Relaxed structures from a DFT study of perovskite LaAlO3; (111) film at 0% biaxial strain

They can include metastable forms, forms that only their symmetry keeps from distorting, and reference structures, such as a clean host or a free molecule. Many lattices were held, and may come from another functional. Learned potentials proposed many of the starting structures, and made any amorphous part.

A crystal, started in the perovskite structure (LaAlO3), loosely relaxed in PBEsol while clamped as a (111) film:
{"group": "C2/c", "cell": {"a": 9.237, "b": 5.345, "c": 5.335, "beta": 125.15}, "sites": [["Al", "4d", 0.25, 0.25, 0.5], ["La", "4e", 0, 0.2499, 0.75], ["O", "4e", 0, 0.2147, 0.25], ["O", "8f", 0.2324, 0.4823, 0.2146]]}

A crystal, started in the perovskite structure (LaAlO3), relaxed in PBEsol while clamped as a (111) film:
{"group": "P-1", "cell": {"a": 5.341, "b": 5.342, "c": 5.345, "alpha": 90.24, "beta": 119.75, "gamma": 119.96}, "sites": [["Al", "1b", 0, 0, 0.5], ["Al", "1c", 0, 0.5, 0], ["La", "2i", 0.4985, 0.75, 0.7485], ["O", "2i", 0.0017, 0.2737, 0.2737], ["O", "2i", 0.0451, 0.2504, 0.7947], ["O", "2i", 0.5, 0.2259, 0.7275]]}

A crystal, started in the perovskite structure (LaAlO3), relaxed in r2SCAN+rVV10 while clamped as a (111) film:
{"group": "P-1", "cell": {"a": 5.344, "b": 5.346, "c": 5.347, "alpha": 90.15, "beta": 119.84, "gamma": 119.98}, "sites": [["Al", "1b", 0, 0, 0.5], ["Al", "1c", 0, 0.5, 0], ["La", "2i", 0.4994, 0.75, 0.7494], ["O", "2i", 0.0021, 0.2681, 0.2681], ["O", "2i", 0.0347, 0.2506, 0.7841], ["O", "2i", 0.5, 0.2313, 0.7334]]}

A crystal, started in the perovskite structure (LaAlO3), relaxed in LDA while clamped as a (111) film:
{"group": "P-1", "cell": {"a": 5.297, "b": 5.299, "c": 5.301, "alpha": 90.22, "beta": 119.77, "gamma": 119.96}, "sites": [["Al", "1b", 0, 0, 0.5], ["Al", "1c", 0, 0.5, 0], ["La", "2i", 0.499, 0.75, 0.749], ["O", "2i", 0.0013, 0.2709, 0.2709], ["O", "2i", 0.0407, 0.2507, 0.79], ["O", "2i", 0.5, 0.2285, 0.7298]]}
